Relaxed point defects in Y2WO6 (P2/c)

Each is one defect in a periodic cell, named by the atoms that it adds and removes. Nearby atoms may have rearranged, and its site needn't be the most stable one. Unless it was free, the lattice is the bulk crystal's, which may come from another functional.

Cr in place of one Y atom (CrO48W8Y15, charge +3), loosely relaxed in r2SCAN:
72
Lattice="7.6215 -5.3386 0.0032 7.6215 5.3386 0.0032 -2.8408 0 11.0023" pbc="T T T"
O 6.448 -3.306 0.53
O 2.622 -0.255 0.588
O 6.476 2.042 0.576
Y 4.862 -1.556 0.802
O 10.267 -0.239 0.849
Y 12.661 -1.526 0.888
W 8.951 3.875 1.016
O 10.596 2.61 1.081
W 8.659 -1.185 1.206
O 6.987 -0.524 1.183
O 7.349 4.72 1.239
O 3.162 2.205 1.435
O 8.481 -2.506 2.433
O 12.601 -0.003 2.587
O 4.477 0.249 2.576
O 8.609 2.816 2.585
Y 6.911 -4.154 2.68
Cr 3.098 1.187 2.739
Y 6.914 1.185 2.826
Y 10.725 1.179 2.756
O 5.214 -2.524 2.922
O 8.849 -0.004 2.924
O 1.728 0.225 2.906
O 5.339 2.834 3.076
O 3.029 2.186 4.054
O 6.475 -0.62 4.264
W 5.17 4.154 4.303
O 6.844 4.814 4.321
O 3.232 -2.736 4.433
W 4.88 -1.476 4.501
Y 8.784 -1.527 4.621
Y 1.341 -1.561 4.699
O 11.181 -0.243 4.661
O 7.344 -3.296 4.93
O 3.596 -0.259 4.904
O 7.379 2.03 4.978
O 4.997 3.33 5.918
O 5.134 -2.13 6.142
O 8.792 0.052 6.228
O 1.19 0.085 6.262
Y 11.156 1.441 6.391
Y 3.587 1.491 6.384
O 9.29 -2.712 6.526
O 5.814 -4.703 6.559
O 5.808 0.689 6.638
O 9.257 2.594 6.637
W 7.511 -3.973 6.657
W 7.512 1.361 6.697
O 7.182 -2.682 7.99
O 7.133 2.667 8.004
O 3.462 0.127 8.093
O 11.053 0.092 8.103
Y 5.489 4.337 8.23
Y 9.303 -1.282 8.254
Y 1.682 -1.227 8.253
Y 5.496 -0.999 8.284
O -0.098 0.128 8.408
O 7.555 0.095 8.412
O 3.849 -2.672 8.509
O 3.805 2.658 8.515
W 3.472 -3.978 9.816
O 5.178 -4.647 9.87
O 1.726 -2.742 9.874
O 5.172 0.643 9.945
W 3.474 1.368 9.851
O 1.698 2.628 9.976
Y 7.447 1.446 10.126
Y -0.222 1.495 10.118
O 2.176 0.087 10.239
O 9.812 0.055 10.285
O 5.853 3.216 10.38
O 5.987 -2.002 10.588

Cr in place of one Y atom (CrO48W8Y15, charge +1, atomic moments summing to 1.8 μB), loosely relaxed in r2SCAN:
72
Lattice="7.6215 -5.3386 0.0032 7.6215 5.3386 0.0032 -2.8408 0 11.0023" pbc="T T T"
O 6.507 -3.529 0.507
O 2.37 0.449 0.47
O 6.45 1.821 0.518
O 10.026 0.172 0.733
Y 5.194 -1.705 0.87
Y 5.158 3.655 0.858
O 7.306 -0.836 1.144
O 10.657 3.005 1.128
W 8.972 4.046 1.238
O 7.234 4.6 1.221
W 9.078 -1.365 1.253
O 10.769 -2.22 1.469
O 8.542 2.621 2.425
O 4.817 -0.197 2.491
O 12.471 -0.176 2.52
O 8.593 -2.749 2.56
Y 6.917 -4.329 2.735
Y 6.942 0.925 2.716
Y 3.179 1.339 2.739
Y 10.754 1.266 2.724
O 1.544 -0.204 2.844
O 5.251 -2.743 2.982
O 9.042 -0.189 2.987
O 5.318 2.594 3.033
O 3.154 -2.479 4.331
W 4.827 -1.311 4.255
O 6.586 -0.768 4.273
W 4.888 4.034 4.257
O 6.65 4.613 4.258
O 3.208 2.869 4.397
Y 8.737 -1.64 4.649
O 3.693 0.11 4.725
O 11.361 0.117 4.716
Y 8.718 3.689 4.651
O 7.342 -3.446 4.99
O 7.412 1.85 4.957
O 5.021 -1.863 6.021
O 5.086 3.506 6.033
O 8.69 -0.114 6.313
Y 3.68 -3.696 6.359
O 0.911 -0.16 6.377
Y 3.713 1.694 6.367
O 9.238 2.494 6.638
W 7.522 -3.978 6.735
O 9.21 -2.875 6.657
O 5.811 0.771 6.709
W 7.573 1.322 6.736
O 5.793 -4.584 6.763
O 3.321 0.201 7.985
O 7.154 2.758 8.015
O 7.108 -2.631 8.073
O 10.983 0.183 8.052
Y 5.468 -0.969 8.227
Y 1.665 -1.286 8.291
Y 9.212 -1.349 8.348
Y 5.445 4.349 8.258
O 3.796 -2.58 8.501
O 7.563 0.196 8.492
O 3.72 2.749 8.548
O -0.056 0.309 8.674
O 5.245 -4.51 9.692
W 3.402 -4.035 9.743
O 5.118 0.723 9.746
W 3.33 1.272 9.768
O 1.747 -2.953 9.872
O 1.556 2.304 9.935
Cr 7.042 -3.867 10.014
Y 7.206 1.678 10.116
O 2.337 -0.227 10.233
O 9.953 -0.166 10.248
O 6.212 -2.2 10.537
O 5.948 3.555 10.451

Cr in place of one Y atom (CrO48W8Y15, charge -1, atomic moments summing to 3.6 μB), loosely relaxed in r2SCAN:
72
Lattice="7.6215 -5.3386 0.0032 7.6215 5.3386 0.0032 -2.8408 0 11.0023" pbc="T T T"
O 6.478 -3.516 0.521
O 6.452 1.822 0.531
O 2.356 0.286 0.67
O 10.038 0.191 0.764
Y 5.179 -1.694 0.862
Y 5.168 3.655 0.866
O 10.661 2.959 1.13
W 9.059 -1.353 1.236
O 7.277 -0.802 1.202
W 9.03 4.114 1.2
O 7.241 4.591 1.252
O 10.743 -2.263 1.411
O 8.573 -2.751 2.535
O 4.798 -0.207 2.494
O 12.441 -0.186 2.528
O 8.592 2.61 2.508
Y 6.975 0.965 2.71
Y 3.117 1.293 2.718
Y 10.706 1.288 2.743
Y 6.932 -4.363 2.754
O 5.247 -2.744 2.988
O 1.447 -0.188 2.985
O 9.036 -0.188 3.017
O 5.293 2.592 3.027
W 4.843 -1.306 4.251
O 6.598 -0.759 4.261
W 4.848 4.027 4.252
O 6.605 4.589 4.286
O 3.171 -2.466 4.368
O 3.179 2.863 4.379
Y 8.706 -1.675 4.639
Y 8.695 3.66 4.617
O 3.736 0.131 4.722
O 11.339 0.123 4.731
O 7.357 -3.491 4.975
O 7.371 1.834 4.98
O 5.048 -1.845 6.027
O 5.047 3.496 6.033
O 1.011 -0.157 6.295
O 8.652 -0.151 6.301
Y 3.713 -3.673 6.36
Y 3.707 1.679 6.363
O 9.238 2.449 6.649
O 5.8 -4.591 6.745
O 9.229 -2.887 6.652
O 5.803 0.76 6.742
W 7.568 1.306 6.747
W 7.557 -4.027 6.751
O 7.133 -2.616 8.037
O 3.339 0.196 7.995
O 10.964 0.189 8.007
O 7.147 2.75 8.007
Y 1.658 -1.284 8.274
Y 9.258 -1.323 8.316
Y 5.478 -0.965 8.27
Y 5.46 4.355 8.259
O 3.82 -2.583 8.499
O 7.585 0.197 8.509
O 3.766 2.748 8.501
O -0.005 0.249 8.554
O 5.198 -4.555 9.705
O 5.135 0.749 9.75
W 3.43 -4.04 9.751
W 3.335 1.296 9.764
Cr 7.096 -3.708 9.852
O 1.729 -2.926 9.86
O 1.64 2.361 9.901
Y 7.216 1.69 10.138
O 2.338 -0.21 10.232
O 9.965 -0.176 10.242
O 5.928 3.525 10.441
O 6.118 -2.012 10.514

Cr in place of one Y atom (CrO48W8Y15, charge -3, atomic moments summing to 3.5 μB), relaxed in r2SCAN:
72
Lattice="7.6215 -5.3386 0.0032 7.6215 5.3386 0.0032 -2.8408 0 11.0023" pbc="T T T"
O 6.452 -3.44 0.544
O 6.457 1.839 0.524
O 2.515 0.133 0.729
O 10.059 0.133 0.784
Y 5.129 -1.671 0.852
Y 5.162 3.655 0.861
O 10.708 -2.462 1.111
O 10.68 2.867 1.139
W 8.974 -1.336 1.272
O 7.225 -0.76 1.251
W 9.004 4.051 1.289
O 7.261 4.685 1.325
Cr 6.579 -4.372 2.386
O 8.631 -2.756 2.5
O 4.816 -0.202 2.503
O 12.329 -0.231 2.455
O 8.56 2.559 2.467
Y 3.125 1.292 2.742
Y 6.918 0.968 2.785
Y 10.71 1.265 2.753
O 5.258 -2.779 2.966
O 1.67 -0.352 2.977
O 9.023 -0.206 3.021
O 5.281 2.599 2.992
O 6.606 4.727 4.135
W 4.845 -1.34 4.242
W 4.895 4.073 4.234
O 3.164 -2.461 4.342
O 6.607 -0.792 4.261
O 3.159 2.853 4.383
Y 8.71 -1.708 4.64
Y 8.651 3.678 4.634
O 3.786 0.136 4.733
O 11.38 0.156 4.736
O 7.39 1.867 4.901
O 7.316 -3.392 5.081
O 5.039 -1.864 6.026
O 5.087 3.52 6.037
O 8.657 -0.158 6.271
O 1.014 -0.128 6.261
Y 3.774 1.7 6.346
Y 3.705 -3.655 6.358
O 9.288 2.524 6.596
O 9.269 -2.89 6.693
W 7.569 1.302 6.741
O 5.804 -4.57 6.799
W 7.569 -4.004 6.756
O 5.761 0.736 6.805
O 7.162 -2.586 8.048
O 3.337 0.228 8.012
O 10.979 0.21 8.003
O 7.149 2.748 8.021
Y 1.672 -1.299 8.239
Y 9.288 -1.245 8.267
Y 5.499 -0.972 8.256
Y 5.517 4.362 8.262
O 3.832 -2.562 8.486
O -0.001 0.179 8.529
O 3.847 2.754 8.503
O 7.582 0.143 8.574
W 3.406 1.309 9.738
O 5.184 -4.576 9.772
W 3.428 -4.028 9.761
O 1.716 -2.897 9.846
O 5.158 0.75 9.781
O 1.754 2.458 9.852
Y 7.278 -3.667 10.155
O 2.318 -0.14 10.231
Y 7.249 1.672 10.15
O 9.948 -0.141 10.271
O 5.93 -1.881 10.498
O 5.924 3.507 10.491

Cr in place of one Y atom (CrO48W8Y15, charge -2, atomic moments summing to 2.5 μB), loosely relaxed in r2SCAN:
72
Lattice="7.6215 -5.3386 0.0032 7.6215 5.3386 0.0032 -2.8408 0 11.0023" pbc="T T T"
O 6.542 -3.377 0.384
O 6.449 1.852 0.505
O 2.494 0.154 0.703
O 10.113 0.115 0.78
Y 5.139 -1.7 0.857
Y 5.173 3.739 0.886
O 10.718 -2.446 1.067
O 10.697 2.837 1.129
W 8.973 -1.324 1.244
O 7.224 -0.742 1.203
O 7.305 4.53 1.185
W 9.01 4.044 1.268
O 8.685 -2.701 2.474
O 4.81 -0.207 2.5
O 12.446 -0.129 2.486
O 8.579 2.534 2.486
Y 6.902 0.971 2.728
Y 10.684 1.247 2.75
Y 3.114 1.307 2.697
O 1.692 -0.378 2.947
O 5.25 -2.729 2.977
O 8.986 -0.191 2.982
O 5.26 2.603 2.953
Cr 6.178 -4.411 3.556
O 6.715 4.522 4.226
W 4.83 -1.302 4.255
O 6.594 -0.762 4.263
W 4.881 3.997 4.302
O 3.195 -2.475 4.367
O 3.12 2.844 4.368
Y 8.677 -1.709 4.598
Y 8.713 3.66 4.607
O 3.758 0.148 4.721
O 11.283 0.109 4.748
O 7.306 -3.511 4.979
O 7.348 1.835 4.961
O 5.053 -1.842 6.027
O 5.04 3.475 6.096
O 1.08 -0.132 6.247
Y 3.725 -3.701 6.327
O 8.64 -0.161 6.257
Y 3.709 1.683 6.339
O 9.219 -2.883 6.625
O 9.248 2.431 6.611
O 5.83 -4.603 6.721
O 5.803 0.757 6.731
W 7.565 1.299 6.727
W 7.588 -4.039 6.777
O 7.154 -2.592 8.009
O 3.369 0.198 7.995
O 10.998 0.169 7.958
O 7.178 2.738 7.975
Y 1.697 -1.297 8.22
Y 9.311 -1.26 8.237
Y 5.492 -0.968 8.248
Y 5.495 4.332 8.266
O 3.825 -2.581 8.442
O 0.023 0.209 8.462
O 7.61 0.195 8.485
O 3.825 2.737 8.474
O 5.197 -4.576 9.679
W 3.439 -4.003 9.732
O 5.169 0.768 9.748
W 3.399 1.311 9.747
O 1.728 -2.887 9.807
O 1.754 2.45 9.814
Y 7.27 -3.651 10.148
O 2.321 -0.152 10.214
O 9.962 -0.115 10.218
Y 7.274 1.675 10.158
O 6.043 3.499 10.415
O 5.945 -1.845 10.451

Cr in place of one Y atom (CrO48W8Y15, atomic moments summing to 2.7 μB), loosely relaxed in r2SCAN:
72
Lattice="7.6215 -5.3386 0.0032 7.6215 5.3386 0.0032 -2.8408 0 11.0023" pbc="T T T"
O 6.51 -3.523 0.507
O 6.423 1.833 0.51
O 2.338 0.345 0.595
O 10.044 0.193 0.757
Y 5.194 -1.699 0.878
Y 5.155 3.667 0.88
O 10.661 2.99 1.111
W 9.064 -1.349 1.239
O 7.284 -0.793 1.194
W 9.03 4.138 1.179
O 7.247 4.597 1.234
O 10.747 -2.244 1.438
O 8.573 -2.738 2.545
O 4.8 -0.203 2.495
O 12.453 -0.176 2.533
O 8.588 2.633 2.472
Y 6.935 -4.355 2.745
Y 6.975 0.967 2.71
Y 3.132 1.31 2.723
Y 10.718 1.293 2.732
O 1.476 -0.184 2.943
O 5.257 -2.74 2.985
O 9.038 -0.169 3.016
O 5.298 2.6 3.033
W 4.846 -1.301 4.253
O 6.599 -0.755 4.264
W 4.861 4.032 4.259
O 6.618 4.597 4.285
O 3.178 -2.467 4.363
O 3.186 2.862 4.398
Y 8.721 -1.65 4.633
Y 8.703 3.65 4.591
O 3.73 0.127 4.732
O 11.342 0.12 4.73
O 7.362 -3.479 4.985
O 7.377 1.829 4.976
O 5.058 -1.854 6.028
O 5.057 3.5 6.045
O 0.972 -0.18 6.308
O 8.653 -0.156 6.321
Y 3.712 -3.676 6.357
Y 3.71 1.684 6.365
O 9.235 2.446 6.639
O 5.81 -4.59 6.74
W 7.566 -4.039 6.732
O 9.194 -2.888 6.675
O 5.798 0.765 6.746
W 7.567 1.303 6.744
O 3.32 0.198 7.989
O 10.99 0.184 8.033
O 7.154 2.74 8.016
O 7.106 -2.688 8.124
Y 1.664 -1.309 8.275
Y 9.237 -1.33 8.342
Y 5.475 -0.975 8.263
Y 5.469 4.359 8.252
O 3.802 -2.573 8.491
O 7.567 0.183 8.52
O 3.713 2.747 8.542
O -0.016 0.215 8.578
O 5.26 -4.463 9.661
W 3.431 -4.035 9.742
Cr 7.105 -3.747 9.844
O 5.109 0.734 9.756
W 3.322 1.274 9.762
O 1.755 -2.962 9.865
O 1.535 2.308 9.902
Y 7.205 1.687 10.135
O 2.331 -0.225 10.229
O 9.997 -0.183 10.246
O 5.918 3.536 10.435
O 6.145 -2.042 10.528

Cr in place of one Y atom (CrO48W8Y15, charge +2, atomic moments summing to 0.9 μB), loosely relaxed in r2SCAN:
72
Lattice="7.6215 -5.3386 0.0032 7.6215 5.3386 0.0032 -2.8408 0 11.0023" pbc="T T T"
O 6.445 -3.307 0.534
O 2.648 -0.238 0.611
O 6.464 2.015 0.566
Y 4.851 -1.535 0.833
O 10.268 -0.215 0.838
Y 12.639 -1.574 0.9
O 10.596 2.631 1.109
W 8.956 3.917 1.097
W 8.683 -1.189 1.201
O 7.014 -0.534 1.165
O 7.304 4.688 1.234
O 3.265 2.19 1.436
O 8.484 -2.533 2.403
O 12.587 -0.039 2.585
O 4.537 0.079 2.633
O 8.582 2.778 2.587
Y 6.935 -4.199 2.681
Cr 3.1 1.13 2.767
Y 6.896 1.142 2.831
Y 10.726 1.176 2.757
O 5.248 -2.564 2.923
O 8.862 -0.036 2.93
O 1.658 0.111 2.901
O 5.347 2.803 3.11
O 2.955 2.213 4.085
O 6.524 -0.651 4.273
W 5.144 4.148 4.311
O 6.81 4.807 4.349
O 3.234 -2.698 4.395
W 4.86 -1.405 4.398
Y 8.808 -1.569 4.617
Y 1.356 -1.526 4.673
O 11.186 -0.205 4.678
O 7.364 -3.321 4.946
O 3.538 -0.229 4.904
O 7.382 2.035 4.978
O 4.992 3.352 5.939
O 5.116 -2.04 6.071
O 8.752 0.025 6.232
O 1.162 0.06 6.287
Y 3.588 1.525 6.346
Y 11.213 1.51 6.371
O 5.809 -4.662 6.596
O 9.269 -2.728 6.574
O 5.81 0.72 6.636
O 9.261 2.582 6.641
W 7.52 -3.962 6.682
W 7.529 1.376 6.694
O 7.165 -2.654 8.003
O 7.135 2.693 8.012
O 11.046 0.135 8.079
O 3.448 0.157 8.075
Y 9.304 -1.252 8.26
Y 1.679 -1.226 8.257
Y 5.5 -0.976 8.252
Y 5.485 4.363 8.253
O 7.559 0.128 8.436
O -0.091 0.154 8.441
O 3.858 -2.646 8.503
O 3.822 2.685 8.515
W 3.458 -3.964 9.818
W 3.464 1.373 9.83
O 5.175 -4.626 9.877
O 1.728 -2.759 9.869
O 5.174 0.667 9.919
O 1.715 2.612 9.942
Y 7.403 1.496 10.146
O 2.19 0.065 10.231
Y -0.219 1.518 10.172
O 9.85 0.028 10.285
O 5.865 3.276 10.433
O 5.997 -1.994 10.583
